LuInSe2 (R-3m)

LuInSe2 was built from YInSe2 (R-3m; itself a constructed crystal) by replacing Y by Lu.

How was it computed?
PBEsol: plane-wave DFT (VASP), gave the structure
HSE06: hybrid DFT (VASP), at the PBEsol geometry
PET-OMat-S: machine-learned potential, relaxed for itself
r2SCAN: meta-GGA DFT (VASP), relaxed for itself

Computing times, on virtual CPUs of a shared AMD EPYC server
Method | k-points | One run
PBEsol (VASP) | 8×8×8 | 83 s on 1 CPU
r2SCAN (VASP) | 8×8×8 | 2.7 min on 1 CPU
HSE06 (VASP) | 5×5×5 | 9.3 min on 8 CPUs
M06-SX (VASP) | 5×5×5 | 66 min on 8 CPUs
PET-OMat-S | n/a | under 1 s on 1 CPU
One run is the wall time to compute the 4-atom cell from scratch, at fixed geometry with those k-points, plus any analysis of its bands, orbitals and charges, which differs between methods.

Where are the atoms?
The crystal is trigonal (R-3m). Its primitive cell in JSON:
{"lattice_angstrom": [[-3.9864, 0.0, 0.0], [1.9932, -3.4523, 0.0], [1.9932, 1.1508, 7.6277]], "species": ["Se", "Se", "Lu", "In"], "fractional": [[0.5278, 0.2639, 0.7917], [0.4722, 0.7361, 0.2083], [0.0, 0.0, 0.0], [0.0, 0.5, 0.5]]}

Lu has 6 Se at 2.80 Å; In has 6 Se at 3.20 Å.

What is known of its stability?
At 0 K, PBEsol finds no imaginary vibration at the zone centre.

What does the calculation predict?
Property | PBEsol | HSE06 | PET-OMat-S | r2SCAN
Band gap (eV) | 0.33 | 0.86 | n/a | 0.79
Formation energy (eV/atom) | −1.222 | n/a | −1.280 | −1.444
Volume per atom (Å³) | 26.24 | n/a | 27.89 | 27.56
Bulk modulus (GPa) | 44 | n/a | 39 | n/a
Harmonic-mean electron mass (m_e) | 0.539 | n/a | n/a | 1.095
Harmonic-mean hole mass (m_e) | 0.18 | n/a | n/a | 0.22
Shear modulus (GPa) | 26 | n/a | 22 | n/a

In PBEsol the gap is indirect; the valence edge is mainly Se p and In s. AK13 in the program VASP disagrees on the band gap, giving 1.37 eV.